Relaxed structures from a DFT study of one Li atom on free-standing monolayer 1T-TiS2 with one S vacancy in the upper face

They can include metastable forms and reference structures, such as a clean host or a free molecule. Learned potentials proposed many of the starting structures, and made any amorphous part.

A slab (LiS31Ti16, net moment 1 μB), relaxed in r2SCAN+rVV10:
48
Lattice="13.645 0 0 -6.8225 11.8169 0 0 0 17" pbc="T T F"
S 3.585 2.072 6.382
S 10.127 2.07 6.362
S 6.854 7.739 6.363
S 0.038 1.937 6.535
S 6.844 2.019 6.475
S 1.744 4.944 6.503
S 5.168 4.923 6.477
S 8.537 4.931 6.469
S -1.671 4.953 6.497
S -3.37 7.897 6.498
S 0.031 7.898 6.509
S 3.434 7.855 6.456
S -5.128 10.884 6.536
S -1.67 10.856 6.505
S 1.693 10.865 6.455
S 5.224 10.896 6.511
Ti 2.027 1.17 7.681
Ti 11.696 1.178 7.656
Ti 6.869 9.544 7.658
Ti 3.413 9.853 7.679
Ti 5.248 1.016 7.937
Ti 8.456 1.03 7.915
Ti 0.022 3.915 7.905
Ti 3.498 4.038 7.936
Ti 6.858 3.961 7.949
Ti 10.221 4.049 7.904
Ti 5.119 6.814 7.916
Ti 8.615 6.832 7.907
Ti -1.675 6.915 7.893
Ti 1.701 6.864 7.892
Ti -3.419 9.884 7.909
Ti -0.029 9.867 7.898
S 10.332 0.037 9.23
S 5.196 8.932 9.23
S 3.383 0.064 9.268
S 1.745 2.904 9.265
S 11.961 2.903 9.257
S 5.158 2.982 9.346
S 8.56 2.978 9.329
S 0.034 5.913 9.314
S 6.856 5.928 9.329
S -1.689 8.893 9.317
S 1.782 8.908 9.278
S 8.492 8.911 9.259
S -3.353 5.944 9.353
S 3.418 5.955 9.354
S 0.041 11.801 9.357
Li 3.492 9.897 10.638

A slab (LiS31Ti16, net moment 1 μB), relaxed in r2SCAN+rVV10:
48
Lattice="13.645 0 0 -6.8225 11.8169 0 0 0 17" pbc="T T F"
S 3.548 2.057 6.39
S 10.09 2.052 6.384
S 6.815 7.716 6.39
S 6.816 2.001 6.491
S -1.699 4.939 6.521
S 1.718 4.945 6.522
S 5.123 4.92 6.508
S 8.497 4.913 6.491
S -3.398 7.871 6.52
S 0.007 7.874 6.53
S 3.399 7.856 6.522
S -1.693 10.824 6.519
S 1.697 10.819 6.521
S -0.004 1.915 6.569
S -5.167 10.861 6.554
S 5.162 10.863 6.568
Ti 1.994 1.142 7.688
Ti 11.657 1.148 7.668
Ti 6.831 9.518 7.687
Ti 5.208 0.98 7.935
Ti 8.412 0.966 7.903
Ti 0.048 3.954 7.883
Ti 10.193 4.049 7.903
Ti 8.578 6.815 7.935
Ti -1.704 6.916 7.931
Ti -0.019 9.835 7.929
Ti 3.423 9.799 7.883
Ti -3.44 9.863 7.916
Ti 3.453 4.014 7.964
Ti 6.786 3.96 7.952
Ti 5.073 6.82 7.964
Ti 1.679 6.91 7.963
S 3.352 0.043 9.278
S 10.297 0.018 9.286
S 1.713 2.885 9.275
S 11.955 2.89 9.286
S 0 5.886 9.343
S -1.728 8.876 9.342
S 1.725 8.875 9.343
S 5.181 8.89 9.275
S 8.461 8.892 9.279
S 5.12 2.958 9.354
S 8.503 2.969 9.353
S -3.385 5.924 9.376
S 3.39 5.921 9.394
S 6.821 5.904 9.354
S 0 11.787 9.376
Li 10.229 1.972 10.616

A slab (LiS31Ti16, net moment 1 μB), relaxed in r2SCAN+rVV10:
48
Lattice="13.645 0 0 -6.8225 11.8169 0 0 0 17" pbc="T T F"
S 3.548 2.049 6.364
S 10.094 2.048 6.364
S 6.821 7.712 6.383
S -0.002 1.881 6.516
S 6.82 1.994 6.471
S 5.144 4.916 6.478
S 8.495 4.916 6.475
S -1.74 4.955 6.452
S 1.738 4.953 6.454
S -3.416 7.873 6.505
S -0.002 7.88 6.507
S 3.414 7.873 6.504
S -1.703 10.824 6.5
S 1.699 10.824 6.499
S -5.17 10.853 6.544
S 5.166 10.852 6.543
Ti 1.993 1.136 7.662
Ti 11.649 1.138 7.66
Ti -0.005 3.974 7.676
Ti 6.822 9.508 7.685
Ti 5.213 0.977 7.909
Ti 8.426 0.977 7.907
Ti 3.482 4.014 7.916
Ti 10.157 4.015 7.915
Ti 5.074 6.802 7.937
Ti 8.567 6.799 7.938
Ti -1.738 6.947 7.896
Ti 1.729 6.95 7.89
Ti -0.003 9.848 7.893
Ti -3.448 9.874 7.912
Ti 3.444 9.877 7.91
Ti 6.821 3.933 7.951
S 1.686 2.891 9.231
S 11.957 2.892 9.231
S 3.352 0.044 9.263
S 10.288 0.043 9.261
S 5.117 2.952 9.33
S 8.524 2.951 9.33
S -0.001 5.858 9.275
S 6.82 5.894 9.347
S -1.722 8.868 9.317
S 1.718 8.866 9.315
S 5.18 8.887 9.269
S 8.459 8.888 9.272
S -3.375 5.918 9.356
S 3.373 5.916 9.353
S -0.002 11.784 9.355
Li -0.002 3.884 10.636

A slab (LiS31Ti16, net moment 1 μB), relaxed in r2SCAN+rVV10:
48
Lattice="13.645 0 0 -6.8225 11.8169 0 0 0 17" pbc="T T F"
S 3.478 2.01 6.382
S 10.022 2.017 6.387
S 6.756 7.675 6.388
S 6.751 1.961 6.489
S -1.791 4.909 6.52
S 1.626 4.895 6.52
S 5.07 4.872 6.493
S 8.443 4.878 6.502
S -3.468 7.814 6.523
S -0.079 7.834 6.53
S 3.328 7.83 6.515
S -1.771 10.778 6.522
S 1.619 10.785 6.514
S -0.071 1.875 6.563
S -5.234 10.819 6.563
S 5.097 10.822 6.551
Ti 1.91 1.101 7.664
Ti 11.576 1.108 7.684
Ti 6.749 9.477 7.686
Ti 5.155 0.925 7.905
Ti 8.361 0.94 7.928
Ti -0.131 3.912 7.881
Ti 3.374 4.004 7.9
Ti 4.994 6.779 7.93
Ti 1.626 6.882 7.918
Ti -3.496 9.751 7.887
Ti -0.054 9.795 7.925
Ti 3.372 9.831 7.906
Ti 6.788 3.919 7.953
Ti 10.112 3.977 7.96
Ti 8.498 6.773 7.964
Ti -1.761 6.863 7.975
S 10.216 0.002 9.272
S 1.614 2.848 9.281
S 11.858 2.843 9.276
S -0.069 5.844 9.341
S -1.799 8.837 9.345
S 1.654 8.833 9.335
S 5.108 8.849 9.271
S 8.388 8.853 9.279
S -3.554 11.794 9.285
S 5.063 2.927 9.352
S 8.449 2.916 9.354
S 3.313 5.88 9.368
S 6.746 5.863 9.353
S 10.185 5.883 9.398
S -0.074 11.746 9.372
Li 3.339 1.931 10.618

A slab (LiS31Ti16, net moment 1 μB), relaxed in r2SCAN+rVV10:
48
Lattice="13.645 0 0 -6.8225 11.8169 0 0 0 17" pbc="T T F"
Li 6.819 9.907 6.345
S 3.551 2.049 7.654
S 10.089 2.049 7.651
S 6.822 7.777 7.715
S -0.003 1.91 7.807
S 6.819 1.994 7.774
S -1.715 4.945 7.767
S 1.712 4.944 7.768
S 5.136 4.933 7.773
S 8.501 4.933 7.77
S -3.41 7.883 7.808
S -0.001 7.881 7.785
S 3.41 7.884 7.806
S -1.703 10.822 7.804
S 1.699 10.822 7.803
S -5.193 10.828 7.891
S 5.189 10.829 7.892
Ti 1.988 1.171 8.965
Ti 11.652 1.175 8.964
Ti 5.208 0.989 9.221
Ti 8.432 0.99 9.217
Ti -0.002 3.916 9.151
Ti 6.823 3.945 9.242
Ti 3.462 4.03 9.199
Ti 10.179 4.032 9.196
Ti 5.046 6.817 9.247
Ti 8.596 6.813 9.248
Ti -1.686 6.879 9.188
Ti 1.678 6.882 9.184
Ti 6.824 9.495 9.176
Ti -3.375 9.832 9.24
Ti -0.001 9.846 9.196
Ti 3.376 9.834 9.237
S 3.341 0.049 10.543
S 10.298 0.05 10.541
S 1.704 2.896 10.531
S 11.936 2.897 10.531
S 5.115 2.963 10.618
S 8.524 2.963 10.616
S -0.001 5.88 10.59
S 6.821 5.907 10.624
S -1.702 8.859 10.621
S 1.699 8.859 10.619
S 5.124 8.87 10.643
S 8.517 8.87 10.645
S -3.363 5.912 10.655
S 3.361 5.911 10.653
S -0.001 11.791 10.654

A slab (LiS31Ti16, net moment 1 μB), relaxed in r2SCAN+rVV10:
48
Lattice="13.645 0 0 -6.8225 11.8169 0 0 0 17" pbc="T T F"
Li 1.64 3.002 6.405
S 3.544 2.046 7.582
S 10.093 2.055 7.578
S 6.822 7.715 7.602
S 6.818 1.994 7.688
S -1.698 4.938 7.742
S 5.126 4.914 7.713
S 8.506 4.914 7.704
S 1.699 4.953 7.732
S -3.402 7.867 7.736
S -0.002 7.876 7.736
S 3.397 7.866 7.726
S -1.705 10.82 7.723
S 1.69 10.825 7.708
S 0.011 1.911 7.769
S -5.17 10.865 7.792
S 5.171 10.859 7.752
Ti 2.006 1.131 8.946
Ti 11.63 1.138 8.885
Ti 6.821 9.51 8.911
Ti 5.228 0.965 9.144
Ti 8.422 0.98 9.12
Ti 10.181 4.02 9.147
Ti -3.437 9.847 9.147
Ti -0.008 9.843 9.114
Ti 3.444 9.875 9.098
Ti 6.829 3.937 9.178
Ti -0.031 3.962 9.191
Ti 3.466 4.027 9.188
Ti 5.072 6.81 9.155
Ti 8.574 6.806 9.158
Ti -1.717 6.914 9.153
Ti 1.705 6.967 9.159
S 3.376 0.035 10.504
S 10.278 0.041 10.467
S 1.71 2.884 10.498
S 5.122 2.945 10.548
S 11.927 2.862 10.48
S 8.522 2.95 10.547
S 1.723 8.888 10.539
S 5.173 8.896 10.481
S 8.459 8.885 10.496
S -3.388 5.919 10.595
S 0.004 5.9 10.558
S 3.379 5.933 10.592
S 6.819 5.898 10.561
S -1.717 8.876 10.55
S 0.008 11.782 10.575

A slab (LiS31Ti16, net moment 1 μB), relaxed in r2SCAN+rVV10:
48
Lattice="13.645 0 0 -6.8225 11.8169 0 0 0 17" pbc="T T F"
Li 13.643 0.001 6.4
S 3.555 2.055 7.611
S 10.085 2.055 7.609
S 6.82 7.711 7.611
S 6.819 1.996 7.723
S -1.711 4.939 7.729
S 1.709 4.936 7.731
S 5.134 4.914 7.726
S 8.504 4.914 7.722
S -3.403 7.87 7.733
S -0.001 7.879 7.727
S 3.402 7.869 7.731
S -1.694 10.829 7.733
S 1.689 10.829 7.73
S -0.002 1.937 7.765
S -5.146 10.849 7.765
S 5.144 10.849 7.765
Ti 2.009 1.158 8.927
Ti 11.631 1.162 8.925
Ti 6.823 9.498 8.926
Ti -1.707 6.894 9.12
Ti 1.698 6.897 9.112
Ti -0.002 9.849 9.121
Ti 5.215 0.987 9.173
Ti 8.425 0.988 9.168
Ti 6.823 3.939 9.201
Ti -0.005 3.982 9.152
Ti 3.458 4.024 9.172
Ti 10.18 4.027 9.168
Ti 5.067 6.81 9.172
Ti 8.576 6.806 9.172
Ti -3.373 9.825 9.158
Ti 3.37 9.829 9.152
S 3.348 0.033 10.492
S 10.291 0.033 10.489
S 1.701 2.888 10.488
S 11.939 2.888 10.489
S -0.001 5.902 10.549
S 1.711 8.867 10.549
S 5.171 8.9 10.488
S 8.468 8.9 10.492
S 5.116 2.958 10.578
S 8.524 2.957 10.577
S -3.377 5.93 10.599
S 3.375 5.929 10.596
S 6.82 5.908 10.578
S -1.715 8.868 10.552
S -0.002 11.776 10.6

A slab (LiS31Ti16, net moment 1 μB), relaxed in r2SCAN+rVV10:
48
Lattice="13.645 0 0 -6.8225 11.8169 0 0 0 17" pbc="T T F"
S 6.863 7.756 6.319
S 3.568 2.064 6.363
S 10.103 2.079 6.356
S 5.156 4.914 6.413
S 0.018 1.937 6.531
S 6.831 2.006 6.468
S 8.521 4.945 6.463
S -1.693 4.972 6.493
S 1.721 4.971 6.492
S -3.369 7.911 6.497
S -0.001 7.922 6.502
S 3.391 7.921 6.452
S -5.137 10.891 6.533
S -1.674 10.854 6.513
S 1.684 10.866 6.492
S 5.192 10.894 6.546
Ti 6.861 9.551 7.64
Ti 2.007 1.177 7.674
Ti 11.663 1.185 7.66
Ti 5.067 6.846 7.752
Ti 3.394 9.924 7.843
Ti 5.219 1.009 7.929
Ti 8.448 1.02 7.923
Ti 0.012 3.927 7.878
Ti 6.843 3.934 7.91
Ti 3.474 4.042 7.882
Ti 10.206 4.056 7.897
Ti -1.686 6.918 7.918
Ti 1.661 6.941 7.868
Ti 8.617 6.856 7.885
Ti -3.41 9.895 7.907
Ti -0.009 9.877 7.946
S 10.302 0.071 9.246
S 1.735 2.925 9.242
S 11.943 2.919 9.246
S 5.191 8.92 9.223
S 8.474 8.917 9.249
S 3.365 0.077 9.268
S 5.136 3.002 9.314
S 8.531 2.997 9.318
S 0.027 5.922 9.305
S 6.819 5.943 9.287
S 3.426 5.964 9.322
S -1.712 8.901 9.333
S 1.752 8.898 9.303
S 6.838 0.004 9.372
S -3.375 5.951 9.351
Li 5.153 7.001 10.681

A slab (LiS31Ti16, net moment 1 μB), relaxed in r2SCAN+rVV10:
48
Lattice="13.645 0 0 -6.8225 11.8169 0 0 0 17" pbc="T T F"
S 3.573 2.075 6.405
S 10.111 2.078 6.387
S 6.848 7.751 6.393
S 6.836 2.021 6.503
S 5.157 4.935 6.496
S 8.526 4.942 6.496
S -1.687 4.965 6.524
S 1.733 4.957 6.53
S -3.379 7.904 6.533
S 0.009 7.918 6.532
S 3.423 7.899 6.531
S -1.678 10.857 6.538
S 1.693 10.86 6.52
S 0.023 1.937 6.567
S -5.141 10.884 6.569
S 5.204 10.893 6.57
Ti 2.011 1.175 7.71
Ti 11.67 1.186 7.694
Ti 6.864 9.551 7.697
Ti 3.418 9.927 7.845
Ti 8.45 1.029 7.947
Ti 0.011 3.922 7.923
Ti 3.491 4.032 7.945
Ti 10.209 4.052 7.933
Ti 5.107 6.831 7.922
Ti 8.602 6.837 7.94
Ti -1.691 6.912 7.937
Ti 1.673 6.913 7.876
Ti -3.427 9.883 7.944
Ti -0.043 9.893 7.947
Ti 5.226 1.024 7.961
Ti 6.854 3.963 7.968
S 3.37 0.073 9.297
S 10.308 0.067 9.271
S 1.733 2.912 9.285
S 11.947 2.915 9.285
S 0.027 5.921 9.333
S 1.737 8.911 9.343
S 5.209 8.946 9.292
S 8.485 8.914 9.297
S 6.844 0.003 9.392
S 5.146 2.989 9.365
S 8.545 2.989 9.357
S -3.364 5.948 9.387
S 3.406 5.934 9.398
S 6.843 5.933 9.352
S -1.707 8.901 9.355
Li 3.502 7.97 10.613
